Relaxed structures from a DFT study of interstitial H in amorphous In-Ga-Zn oxide (In:Ga:Zn = 2:3:1)

They can include metastable forms and reference structures, such as a clean host or a free molecule. Learned potentials proposed many of the starting structures, and made any amorphous part.

A periodic cell (Ga36HIn24O102Zn12, charge +1), relaxed in r2SCAN:
175
Lattice="13.0351 0 0 0 13.0351 0 0 0 13.0351" pbc="T T T"
Ga 1.818 1.127 0.064
O 4.097 7.27 0.099
O 11.315 6.878 0.166
Ga 5.594 3.316 0.277
O 3.628 0.956 0.399
O 6.841 4.653 0.395
Ga 3.582 5.554 0.625
Ga 0.093 6.182 0.556
O 5.208 10.136 0.631
O 8.519 10.245 0.894
O 8.442 0.066 0.952
O 12.518 4.313 0.99
In 6.835 11.551 1.011
In 0.616 10.95 1.108
O 8.072 7.538 1.235
O 11.793 9.722 1.228
Zn 9.785 6.611 1.314
Ga 12.092 1.17 1.427
O 1.923 5.566 1.415
Ga 4.465 8.653 1.441
O 0.812 1.718 1.501
O 9.561 4.72 1.522
O 11.975 12.399 1.584
In 10.12 11.513 1.658
O 5.539 2.617 1.993
In 6.582 6.165 1.97
Ga 4.385 1.137 2.082
Zn 7.315 1.309 2.131
In 1.214 3.654 2.138
O 4.617 5.457 2.118
O 5.857 13.002 2.098
O 12.918 6.86 2.482
O 2.948 8.664 2.466
O 11.029 2.127 2.566
O 5.849 8.116 2.558
In 11.142 4.221 2.759
In 8.247 9.045 2.828
O 2.95 2.772 2.924
In 11.617 8.455 2.855
O 1.311 11.333 3.029
In 1.868 7.038 3.071
O 7.245 10.894 3.149
Zn 4.499 3.949 3.245
O 9.846 7.382 3.198
O 10.115 10.097 3.324
O 8.208 2.363 3.404
O 9.556 12.796 3.431
O 3.785 0.288 3.605
O 13.01 4.063 3.747
O 7.283 5.427 3.733
Ga 9.79 1.526 3.804
Zn 5.379 12.061 3.879
In 2.658 10.094 4.05
Ga 2.667 1.518 4.313
O 12.55 9.531 4.316
Ga 8.225 11.951 4.322
Zn 5.655 8.756 4.428
O 4.626 10.382 4.423
O 0.923 0.984 4.519
Zn 7.192 3.589 4.494
Ga 0.573 12.213 4.533
O 10.239 4.777 4.647
O 2.31 5.614 4.559
In 8.808 6.341 4.696
O 5.284 3.61 4.907
O 7.671 8.579 4.875
Ga 11.009 10.557 4.996
O 6.821 12.951 4.962
Ga 0.618 5.066 5.105
O 2.06 8.275 5.053
O 11.875 12.187 5.125
O 10.376 1.943 5.513
O 5.215 7.332 5.698
O 9.188 11.033 5.657
O 1.844 11.312 5.671
O 12.783 6.502 5.911
O 2.76 2.322 5.965
In 0.164 8.609 6.016
Zn 0.634 2.093 6.115
Ga 9.888 3.633 6.086
In 3.252 6.853 6.105
Ga 4.178 3.462 6.298
O 8.058 3.754 6.267
Ga 8.004 9.744 6.282
Zn 11.148 0.404 6.506
O 0.397 3.998 6.592
O 8.251 6.687 6.697
O 11.472 9.758 6.711
O 6.543 10.801 6.718
Ga 6.296 12.705 6.707
O 4.459 12.877 6.811
Ga 3.08 11.634 6.98
O 3.353 4.941 7.127
Ga 6.394 6.991 7.059
O 12.697 1.089 7.389
O 10.771 4.452 7.537
Ga 12.13 5.727 7.484
O 3.674 10.011 7.73
O 7.035 0.898 7.824
O 4.982 2.786 7.799
Zn 10.249 10.883 7.834
Ga 9.386 7.439 7.914
O 0.906 8.651 7.947
O 8.902 9.275 7.857
O 9.935 12.759 7.886
In 6.994 3.399 8.007
O 5.963 5.51 8.037
O 11.174 7.248 8.038
Ga 5.488 10.12 8.118
In 1.699 4.129 8.234
O 3.416 7.278 8.206
O 6.303 8.463 8.24
In 3.805 1.204 8.443
O 2.515 12.555 8.473
Ga 8.642 0.699 8.65
O 1.92 2.182 8.797
O 8.96 2.502 8.785
Ga 4.257 5.655 8.849
Ga 2.549 8.829 8.782
O 0.367 5.605 8.865
In 12.168 8.958 8.94
Ga 0.336 1.256 9.053
O 5.836 11.514 9.235
In 10.636 3.441 9.381
O 11.209 10.622 9.517
O 8.796 7.023 9.603
Zn 7.676 8.847 9.597
O 2.987 4.59 9.842
O 12.298 2.417 10.018
O 6.951 3.97 10.027
O 1.919 10.055 10.094
Ga 2.115 11.885 10.123
O 0.502 12.812 10.137
O 8.115 0.38 10.494
O 4.088 1.739 10.519
O 4.966 6.225 10.495
Ga 0.712 6.428 10.504
In 7.081 5.97 10.599
O 12.332 7.659 10.599
Ga 6.981 11.868 10.575
O 2.222 7.63 10.676
O 8.063 10.385 10.794
Zn 7.343 2.366 10.943
O 11.091 4.667 10.931
Zn 9.988 10.553 10.945
O 4.602 9.266 10.992
Ga 3.12 3.244 11.094
In 10.44 6.63 11.098
H 5.58 8.978 11.097
O 6.798 8.024 11.25
Ga 4.002 7.502 11.302
O 3.517 12.179 11.293
In 12.346 12.382 11.731
O 10.162 8.748 11.793
Ga 1.46 9.171 11.775
Ga 4.713 0.598 11.882
O 1.596 2.547 11.928
In 12.594 3.443 11.94
O 0.682 5.316 11.921
O 8.692 5.882 12.006
O 12.895 10.251 11.988
O 8.901 2.781 12.094
O 5.931 12.125 12.103
Ga 4.13 10.699 12.236
O 10.389 11.998 12.18
O 6.088 1.851 12.338
In 9.481 0.84 12.37
In 8.181 8.733 12.539
O 11.611 1.483 12.649
O 3.994 4.058 12.628
Ga 11.905 8.703 12.669
O 1.072 12.546 12.83
Ga 8.666 4.334 13.017
O 0.631 7.952 12.979
O 2.545 10.033 12.996

A periodic cell (Ga36HIn24O102Zn12, charge +1), relaxed in HSE06:
175
Lattice="13.0351 0 0 0 13.0351 0 0 0 13.0351" pbc="T T T"
Ga 8.66 4.334 0.004
Ga 1.807 1.133 0.067
O 4.066 7.268 0.095
O 11.308 6.881 0.171
Ga 5.588 3.329 0.278
O 3.618 0.944 0.389
O 6.842 4.656 0.419
Ga 3.576 5.552 0.63
Ga 0.084 6.177 0.55
O 5.172 10.154 0.646
O 8.469 0.057 0.948
O 8.524 10.262 0.883
O 12.514 4.316 0.991
In 6.83 11.54 1
In 0.599 10.967 1.13
O 11.858 9.708 1.229
Zn 9.783 6.613 1.33
O 8.076 7.56 1.26
Ga 12.081 1.18 1.416
O 1.921 5.558 1.417
Ga 4.44 8.651 1.437
O 0.798 1.731 1.496
O 9.575 4.724 1.528
O 11.931 12.408 1.557
In 10.072 11.569 1.694
O 5.524 2.601 1.976
In 6.578 6.176 1.98
Ga 4.406 1.109 2.051
Zn 7.333 1.296 2.141
In 1.195 3.662 2.139
O 4.633 5.434 2.098
O 5.879 12.99 2.091
O 12.933 6.885 2.457
O 5.815 8.096 2.536
O 2.93 8.652 2.472
O 11.032 2.125 2.583
In 11.138 4.21 2.762
In 11.637 8.464 2.846
In 8.288 9.062 2.833
O 2.917 2.8 2.933
O 1.296 11.317 3.047
In 1.861 7.03 3.068
O 7.271 10.889 3.133
Zn 4.49 3.929 3.233
O 9.871 7.405 3.209
O 10.139 10.118 3.301
O 8.203 2.364 3.415
O 9.531 12.814 3.456
O 3.79 0.305 3.576
O 13.001 4.109 3.734
O 7.31 5.448 3.725
Ga 9.785 1.54 3.821
Zn 5.365 12.063 3.881
In 2.647 10.079 4.056
Ga 2.674 1.528 4.294
O 12.538 9.503 4.331
Ga 8.213 11.941 4.335
Zn 5.659 8.75 4.4
O 4.615 10.371 4.377
O 0.948 0.976 4.542
Zn 7.199 3.614 4.506
O 10.228 4.779 4.644
O 2.301 5.638 4.564
Ga 0.589 12.214 4.555
In 8.824 6.356 4.686
O 5.288 3.646 4.902
O 7.676 8.587 4.855
Ga 11.02 10.552 4.996
O 6.806 12.926 4.969
Ga 0.625 5.058 5.116
O 2.055 8.278 5.068
O 11.888 12.177 5.13
O 10.372 1.951 5.522
O 9.188 11.009 5.641
O 5.209 7.349 5.701
O 1.869 11.316 5.671
O 12.795 6.489 5.931
O 2.805 2.303 5.955
In 0.158 8.59 6.021
Ga 9.891 3.641 6.086
In 3.259 6.855 6.098
Zn 0.698 2.067 6.165
Ga 4.197 3.469 6.296
O 8.067 3.752 6.287
Ga 8.002 9.734 6.279
Zn 11.159 0.411 6.51
O 0.437 3.982 6.589
O 8.248 6.702 6.677
O 11.472 9.749 6.703
O 6.542 10.791 6.714
Ga 6.299 12.697 6.72
O 4.468 12.868 6.835
Ga 3.086 11.634 6.993
O 3.356 4.941 7.119
Ga 6.391 6.991 7.051
O 12.712 1.068 7.403
O 10.798 4.432 7.535
Ga 12.13 5.73 7.497
O 3.676 10.015 7.746
O 7.054 0.886 7.818
O 5.005 2.776 7.786
O 8.893 9.266 7.849
Zn 10.25 10.879 7.827
Ga 9.366 7.436 7.92
O 9.928 12.756 7.873
In 7.001 3.411 8.016
O 5.95 5.507 8.011
O 11.153 7.242 8.011
O 0.888 8.668 7.95
Ga 5.493 10.113 8.116
In 1.712 4.151 8.237
O 3.399 7.275 8.192
O 6.306 8.458 8.239
In 3.796 1.223 8.427
O 2.525 12.566 8.476
Ga 8.651 0.7 8.654
O 1.912 2.194 8.754
O 8.965 2.501 8.815
Ga 4.263 5.664 8.841
Ga 2.537 8.826 8.773
O 0.367 5.601 8.871
In 12.141 8.932 8.923
Ga 0.342 1.26 9.065
O 5.864 11.487 9.24
In 10.649 3.436 9.373
O 11.197 10.586 9.501
O 8.794 7.017 9.611
Zn 7.665 8.843 9.612
O 3.014 4.574 9.831
O 12.3 2.42 10.018
O 6.975 3.996 10.02
O 1.945 10.056 10.098
Ga 2.134 11.884 10.116
O 0.53 12.825 10.157
O 8.119 0.379 10.491
O 4.059 1.722 10.507
O 4.975 6.247 10.478
Ga 0.693 6.435 10.515
In 7.086 5.981 10.621
O 12.294 7.633 10.569
Ga 6.992 11.866 10.584
O 2.212 7.627 10.66
O 8.067 10.38 10.803
Zn 7.351 2.383 10.945
O 11.069 4.652 10.93
Zn 9.993 10.545 10.946
O 4.599 9.255 11.028
Ga 3.125 3.24 11.097
In 10.433 6.614 11.12
H 5.569 8.977 11.135
Ga 3.985 7.494 11.298
O 6.812 8.022 11.279
O 3.519 12.166 11.307
In 12.362 12.355 11.718
O 10.163 8.742 11.81
Ga 1.446 9.179 11.765
Ga 4.71 0.596 11.872
O 1.596 2.547 11.926
In 12.583 3.443 11.94
O 0.659 5.305 11.914
O 8.689 5.877 12.021
O 12.88 10.241 11.96
O 8.871 2.768 12.142
O 10.405 12.04 12.105
O 5.948 12.144 12.107
O 6.056 1.881 12.308
Ga 4.094 10.686 12.253
In 9.494 0.845 12.361
O 3.994 4.069 12.621
In 8.197 8.733 12.553
O 11.598 1.518 12.656
Ga 11.907 8.7 12.669
O 0.618 7.923 12.913
O 1.044 12.554 12.861
O 2.508 10.035 13.004

A periodic cell (Ga36HIn24O102Zn12, charge -1), relaxed in r2SCAN:
175
Lattice="13.0351 0 0 0 13.0351 0 0 0 13.0351" pbc="T T T"
O 4.287 7.383 0.065
Ga 5.519 3.375 0.225
O 6.449 4.946 0.179
O 11.286 6.835 0.222
O 3.544 0.898 0.389
Ga 3.642 5.667 0.493
Ga 0.106 6.138 0.524
O 5.195 10.141 0.533
O 8.456 0.011 0.921
O 8.484 10.238 0.909
O 12.579 4.3 0.997
In 6.8 11.562 0.983
In 0.543 10.975 1.063
O 1.952 5.594 1.287
O 8.043 7.53 1.276
O 11.781 9.688 1.259
Ga 12.069 1.148 1.417
O 0.803 1.692 1.446
Zn 9.704 6.531 1.369
O 9.668 4.62 1.48
Ga 4.511 8.698 1.462
In 10.092 11.508 1.694
O 11.941 12.395 1.699
O 5.505 2.7 1.947
Ga 4.392 1.174 2.024
Zn 7.36 1.351 2.018
In 6.51 6.194 1.965
O 5.885 0.026 2.065
In 1.27 3.64 2.067
O 4.497 5.588 2.137
O 2.962 8.678 2.427
O 12.955 6.86 2.494
O 11.07 2.122 2.628
O 5.877 8.185 2.612
In 11.211 4.223 2.798
O 2.958 2.777 2.934
In 11.609 8.415 2.889
In 8.236 9.045 2.852
In 1.934 7.006 3
O 1.272 11.301 3.002
Zn 4.449 4.034 3.217
O 9.831 7.36 3.223
O 7.22 10.895 3.157
O 8.172 2.366 3.381
O 10.099 10.096 3.352
O 9.499 12.801 3.431
O 3.811 0.295 3.547
O 0.061 4.084 3.708
O 7.315 5.461 3.696
Ga 9.756 1.529 3.785
Zn 5.386 12.115 3.903
In 2.655 10.094 4.011
Ga 2.728 1.51 4.323
Ga 8.204 11.932 4.349
O 12.477 9.494 4.386
O 4.614 10.415 4.392
O 0.985 0.971 4.505
Zn 7.192 3.623 4.479
O 2.403 5.634 4.513
Zn 5.683 8.82 4.497
Ga 0.57 12.215 4.501
O 10.2 4.809 4.618
In 8.762 6.397 4.796
O 5.278 3.689 4.863
O 7.728 8.549 4.908
O 2.088 8.288 5.034
Ga 11.011 10.585 5.046
O 6.815 12.899 5.04
Ga 0.719 5.069 5.074
O 11.864 12.228 5.068
O 10.299 1.921 5.508
O 1.837 11.294 5.642
O 9.193 11.031 5.683
O 5.251 7.395 5.766
O 12.892 6.504 5.885
O 2.888 2.233 6.004
Ga 9.89 3.64 6.044
Zn 0.694 2.062 6.098
In 3.274 6.89 6.125
In 0.222 8.64 6.052
Ga 4.216 3.519 6.291
O 8.059 3.825 6.272
Ga 8.058 9.699 6.348
Zn 11.148 0.418 6.488
O 0.553 3.935 6.484
O 6.503 10.668 6.708
O 11.604 9.977 6.826
Ga 6.313 12.6 6.806
O 4.478 12.816 6.785
O 8.23 6.758 6.857
Ga 3.081 11.594 6.962
O 3.335 4.961 7.097
Ga 6.371 6.995 7.169
O 12.714 1.073 7.341
O 10.96 4.356 7.369
Ga 12.063 5.839 7.414
O 7.092 0.871 7.805
O 5.037 2.778 7.751
O 11.148 7.422 7.771
O 3.629 10.001 7.788
O 8.93 9.329 7.924
Zn 10.22 10.915 7.918
O 5.894 5.467 8.038
O 0.924 8.604 7.974
O 10.003 12.804 7.953
In 7.012 3.466 8.055
In 1.661 4.208 8.208
Ga 9.383 7.218 8.245
O 3.439 7.288 8.22
Ga 5.431 10.085 8.18
In 3.744 1.262 8.313
O 6.22 8.428 8.394
O 2.5 12.601 8.39
Ga 8.682 0.765 8.655
O 1.878 2.252 8.769
O 8.951 2.571 8.834
O 0.23 5.59 8.838
Ga 4.239 5.719 8.934
In 12.159 9.014 8.893
Ga 0.241 1.415 9.019
Ga 2.538 8.796 8.961
O 5.938 11.583 9.11
In 10.531 3.768 9.374
O 9.679 5.713 9.389
Zn 7.638 8.877 9.597
O 11.246 10.691 9.671
O 2.951 4.613 9.82
H 8.858 7.768 9.767
O 12.224 2.644 9.913
Ga 2.09 11.958 10.036
O 6.827 3.841 10.118
O 1.708 10.177 10.053
O 0.499 12.957 10.064
O 4.039 1.74 10.446
Ga 0.661 6.489 10.436
O 8.134 0.359 10.5
O 12.186 7.63 10.518
O 2.045 7.713 10.545
O 4.936 6.193 10.602
Ga 6.944 11.881 10.569
O 4.365 9.441 10.753
O 7.948 10.334 10.879
Zn 7.288 2.238 10.996
Ga 3.072 3.234 11.036
Zn 9.876 10.47 10.993
In 6.891 5.592 11.2
In 10.485 6.532 11.167
In 12.307 12.001 11.34
O 3.437 12.221 11.272
Ga 4.894 7.841 11.355
O 6.794 7.804 11.367
O 10.812 4.349 11.482
Ga 1.489 9.104 11.747
Ga 4.624 0.609 11.843
O 0.503 5.309 11.803
O 1.565 2.476 11.862
O 10.118 8.703 11.857
In 12.624 3.345 11.951
O 12.865 10.103 11.995
O 8.742 5.856 12.145
Ga 4.041 10.667 12.132
O 5.89 12.174 12.062
O 10.423 11.948 12.157
In 9.539 0.788 12.351
O 5.955 1.855 12.358
O 8.635 2.631 12.374
O 3.858 4.048 12.611
In 8.154 8.703 12.587
O 11.502 1.599 12.723
Ga 11.879 8.636 12.721
O 0.846 12.525 12.716
Ga 9.428 4.204 12.756
O 0.609 7.879 12.948
Ga 1.734 1.028 13.021
O 2.462 10.079 12.984

A periodic cell (Ga36HIn24O102Zn12, charge -1), relaxed in HSE06:
175
Lattice="13.0351 0 0 0 13.0351 0 0 0 13.0351" pbc="T T T"
O 4.283 7.387 0.08
Ga 5.505 3.39 0.232
O 6.444 4.954 0.188
O 11.277 6.834 0.215
O 3.536 0.898 0.385
Ga 3.638 5.673 0.508
Ga 0.097 6.134 0.519
O 5.148 10.177 0.568
O 8.49 0.001 0.919
O 8.482 10.253 0.893
O 12.579 4.305 0.999
In 6.798 11.558 0.969
In 0.521 10.989 1.073
O 11.825 9.675 1.249
O 1.95 5.594 1.295
O 8.047 7.546 1.281
Ga 12.059 1.16 1.421
O 0.793 1.701 1.443
Zn 9.698 6.527 1.367
O 9.686 4.617 1.476
Ga 4.501 8.704 1.476
In 10.048 11.554 1.735
O 11.9 12.404 1.674
O 5.481 2.694 1.939
Ga 4.414 1.154 1.999
Zn 7.388 1.333 2.034
In 6.508 6.206 1.967
O 5.909 0.022 2.056
In 1.248 3.647 2.073
O 4.513 5.577 2.132
O 2.958 8.662 2.448
O 12.961 6.886 2.471
O 5.873 8.178 2.599
O 11.076 2.121 2.657
In 11.2 4.214 2.806
In 8.257 9.053 2.847
In 11.616 8.425 2.873
O 2.921 2.814 2.955
In 1.918 7.004 2.995
O 1.253 11.287 3.014
O 7.244 10.889 3.14
Zn 4.441 4.022 3.214
O 9.845 7.376 3.219
O 10.108 10.109 3.329
O 8.174 2.371 3.391
O 3.819 0.32 3.526
O 9.475 12.819 3.458
O 0.046 4.129 3.698
O 7.335 5.478 3.683
Ga 9.755 1.542 3.809
Zn 5.372 12.114 3.899
In 2.642 10.084 4.019
Ga 2.732 1.523 4.308
O 4.604 10.405 4.343
O 12.459 9.464 4.393
Ga 8.193 11.919 4.359
O 1.004 0.966 4.525
Zn 7.197 3.645 4.488
O 2.384 5.668 4.518
Zn 5.687 8.816 4.482
Ga 0.582 12.218 4.516
O 10.185 4.814 4.622
In 8.77 6.414 4.779
O 5.282 3.714 4.864
O 7.738 8.552 4.893
Ga 11.018 10.577 5.044
O 6.801 12.876 5.039
Ga 0.719 5.067 5.084
O 2.082 8.3 5.059
O 11.876 12.214 5.078
O 10.297 1.933 5.523
O 1.861 11.308 5.639
O 9.192 11.009 5.667
O 5.244 7.407 5.771
O 12.892 6.493 5.904
O 2.92 2.226 5.995
In 0.209 8.618 6.05
Zn 0.748 2.042 6.144
Ga 9.888 3.649 6.054
In 3.277 6.894 6.119
Ga 4.231 3.523 6.293
O 8.059 3.821 6.291
Ga 8.058 9.69 6.347
Zn 11.159 0.427 6.496
O 0.582 3.928 6.484
O 6.502 10.659 6.7
O 8.225 6.76 6.839
O 11.588 9.948 6.811
Ga 6.312 12.59 6.806
O 4.484 12.81 6.802
Ga 3.084 11.599 6.975
O 3.341 4.964 7.082
Ga 6.367 6.998 7.166
O 12.726 1.064 7.359
O 10.971 4.343 7.377
Ga 12.066 5.827 7.429
O 5.055 2.773 7.746
O 7.099 0.846 7.801
O 11.13 7.398 7.764
O 3.627 10.006 7.797
O 8.921 9.327 7.922
Zn 10.226 10.911 7.907
O 9.993 12.799 7.94
O 5.885 5.475 8.034
O 0.896 8.632 7.972
In 7.015 3.483 8.066
In 1.684 4.224 8.203
Ga 9.372 7.181 8.239
O 3.418 7.286 8.211
Ga 5.43 10.081 8.169
In 3.75 1.276 8.31
O 6.218 8.428 8.39
O 2.525 12.613 8.402
Ga 8.682 0.761 8.653
O 1.876 2.262 8.735
O 8.953 2.566 8.833
O 0.249 5.587 8.835
Ga 4.243 5.739 8.941
Ga 2.512 8.794 8.949
In 12.123 8.978 8.876
Ga 0.251 1.419 9.031
O 5.956 11.551 9.118
In 10.53 3.75 9.376
O 9.695 5.695 9.387
Zn 7.645 8.895 9.581
O 11.249 10.66 9.646
O 2.981 4.596 9.809
H 8.83 7.725 9.752
O 12.218 2.632 9.924
Ga 2.122 11.964 10.04
O 6.861 3.861 10.119
O 1.743 10.188 10.061
O 0.53 12.962 10.074
O 4.02 1.727 10.445
Ga 0.64 6.487 10.444
O 8.134 0.362 10.491
O 12.154 7.599 10.491
O 2.011 7.72 10.523
O 4.952 6.211 10.6
Ga 6.953 11.878 10.573
O 4.361 9.434 10.807
O 7.958 10.332 10.879
Zn 7.293 2.245 11.004
Ga 3.076 3.233 11.045
Zn 9.887 10.473 10.991
In 6.888 5.593 11.222
In 10.475 6.514 11.171
In 12.334 11.964 11.298
O 3.447 12.212 11.3
Ga 4.914 7.844 11.382
O 6.806 7.8 11.399
O 10.812 4.34 11.477
Ga 1.473 9.103 11.733
Ga 4.629 0.607 11.845
O 0.494 5.297 11.799
O 1.565 2.476 11.863
O 10.117 8.697 11.851
In 12.623 3.345 11.953
O 12.848 10.081 11.958
O 8.745 5.833 12.145
O 10.45 11.998 12.065
O 5.927 12.204 12.07
Ga 3.991 10.648 12.165
In 9.556 0.792 12.343
O 5.931 1.887 12.341
O 8.641 2.62 12.383
O 3.856 4.066 12.608
In 8.172 8.708 12.588
Ga 11.878 8.626 12.714
O 0.819 12.529 12.729
O 11.478 1.651 12.756
Ga 9.442 4.188 12.758
O 0.594 7.852 12.901
Ga 1.723 1.027 13.024
O 2.408 10.077 12.999

A periodic cell (Ga36HIn24O102Zn12, charge -1), relaxed in r2SCAN:
175
Lattice="13.0351 0 0 0 13.0351 0 0 0 13.0351" pbc="T T T"
O 4.135 7.352 0.103
Ga 5.647 3.36 0.277
O 11.273 6.859 0.266
O 3.531 0.881 0.371
O 6.912 4.666 0.461
Ga 3.619 5.618 0.552
Ga 0.108 6.152 0.57
O 4.993 10.282 0.674
O 8.489 10.098 0.854
In 6.809 11.456 0.934
O 8.447 12.983 0.907
O 12.557 4.308 1.033
In 0.54 11 1.047
O 11.768 9.688 1.25
O 1.95 5.554 1.347
Ga 12.07 1.096 1.391
O 0.794 1.665 1.45
O 9.629 4.642 1.486
O 8.186 7.4 1.495
Ga 4.498 8.692 1.463
Zn 9.915 6.501 1.626
In 10.059 11.455 1.643
O 11.912 12.352 1.674
Ga 4.388 1.092 2.002
O 5.507 2.598 1.965
In 6.581 6.12 2.046
O 5.873 12.967 2.027
Zn 7.349 1.235 2.077
In 1.249 3.602 2.094
O 4.598 5.469 2.1
O 12.973 6.879 2.501
O 2.966 8.657 2.462
O 11.078 2.047 2.625
O 5.885 8.139 2.554
In 11.189 4.122 2.775
O 2.946 2.762 2.943
In 11.676 8.47 2.92
In 8.273 9.026 2.912
O 1.279 11.32 2.993
In 1.932 7.005 3.055
O 7.25 10.871 3.131
Zn 4.492 3.932 3.211
O 8.201 2.304 3.368
O 9.969 7.35 3.41
O 10.126 10.077 3.359
O 9.507 12.75 3.422
O 3.811 0.271 3.554
O 0.048 4.049 3.735
Ga 9.78 1.467 3.805
O 7.326 5.419 3.798
Zn 5.397 12.06 3.849
In 2.651 10.101 4.015
Ga 2.733 1.496 4.326
Zn 5.668 8.78 4.446
O 12.541 9.549 4.407
O 4.62 10.389 4.411
Ga 8.211 11.9 4.351
O 0.987 0.976 4.536
Zn 7.222 3.553 4.463
Ga 0.576 12.219 4.5
O 10.262 4.678 4.627
O 2.404 5.624 4.552
In 8.86 6.26 4.821
O 5.307 3.607 4.872
O 7.655 8.59 4.935
O 6.816 12.911 4.978
Ga 0.709 5.057 5.08
O 2.084 8.291 5.056
Ga 11.025 10.588 5.06
O 11.877 12.229 5.091
O 10.322 1.856 5.527
O 1.847 11.308 5.639
O 5.224 7.337 5.699
O 9.201 11.001 5.693
O 12.893 6.508 5.877
O 2.861 2.271 5.995
Zn 0.716 2.098 6.126
Ga 9.944 3.56 6.106
In 0.218 8.636 6.082
O 8.104 3.794 6.231
In 3.26 6.902 6.157
Ga 4.222 3.51 6.288
Ga 8.038 9.701 6.375
Zn 11.191 0.391 6.532
O 0.562 3.99 6.552
Ga 6.3 12.684 6.745
O 8.261 6.733 6.776
O 11.615 9.945 6.83
O 6.584 10.795 6.771
O 4.462 12.87 6.759
Ga 3.082 11.622 6.959
O 3.425 4.979 7.135
Ga 6.396 7.049 7.073
O 12.71 1.151 7.379
O 10.932 4.408 7.432
Ga 12.148 5.8 7.431
O 7.158 0.923 7.744
O 5.033 2.767 7.756
O 11.226 7.384 7.83
O 3.636 10.033 7.785
In 7.077 3.225 7.939
O 8.999 9.216 7.914
Zn 10.265 10.857 7.947
O 10.02 12.728 7.949
O 0.956 8.585 7.996
O 6.016 5.579 8.111
Ga 9.426 7.256 8.127
In 1.758 4.239 8.248
O 6.267 8.544 8.235
Ga 5.443 10.191 8.172
O 3.473 7.315 8.25
In 3.747 1.254 8.36
O 2.49 12.612 8.396
O 9.121 2.512 8.625
Ga 8.742 0.727 8.652
O 1.897 2.285 8.818
O 0.313 5.598 8.867
Ga 4.323 5.784 8.974
Ga 2.573 8.83 8.985
In 12.215 9.005 8.959
Ga 0.236 1.476 9.063
O 5.758 11.738 9.109
In 10.486 3.792 9.432
O 9.528 5.833 9.391
Zn 7.75 8.682 9.523
O 11.218 10.648 9.706
O 7.051 3.871 9.934
O 3.059 4.67 9.882
O 12.214 2.687 9.964
O 1.648 10.181 10.043
Ga 2.049 11.967 10.037
O 0.46 12.968 10.049
In 7.338 5.939 10.101
O 8.111 0.406 10.454
O 4.055 1.752 10.465
O 5.22 6.345 10.549
Ga 0.703 6.48 10.476
O 12.22 7.598 10.55
Ga 6.915 11.924 10.481
O 2.089 7.711 10.586
O 7.882 10.343 10.602
O 4.231 9.444 10.797
Zn 7.25 2.32 10.975
Zn 9.758 10.475 11.006
Ga 3.123 3.258 11.089
In 10.543 6.473 11.219
In 12.251 12.007 11.323
O 3.392 12.237 11.281
Ga 4.717 7.822 11.429
O 10.656 4.396 11.475
H 6.467 9.399 11.611
Ga 1.456 9.112 11.748
Ga 4.637 0.59 11.845
O 0.464 5.318 11.849
O 10.153 8.695 11.781
O 1.58 2.574 11.92
In 12.497 3.395 11.998
O 8.556 6.132 12
O 6.421 8.521 12.024
O 12.835 10.113 11.981
O 5.9 12.136 12.028
O 10.355 11.974 12.116
Ga 3.947 10.699 12.184
O 5.968 1.849 12.334
O 8.627 2.691 12.305
In 9.501 0.844 12.369
O 4.028 4.09 12.606
O 11.493 1.577 12.715
In 8.35 8.285 12.688
Ga 11.879 8.645 12.716
O 0.802 12.563 12.691
Ga 8.765 4.412 12.911
Ga 1.719 1.056 12.99
O 0.601 7.881 12.957
O 2.362 10.11 13.008
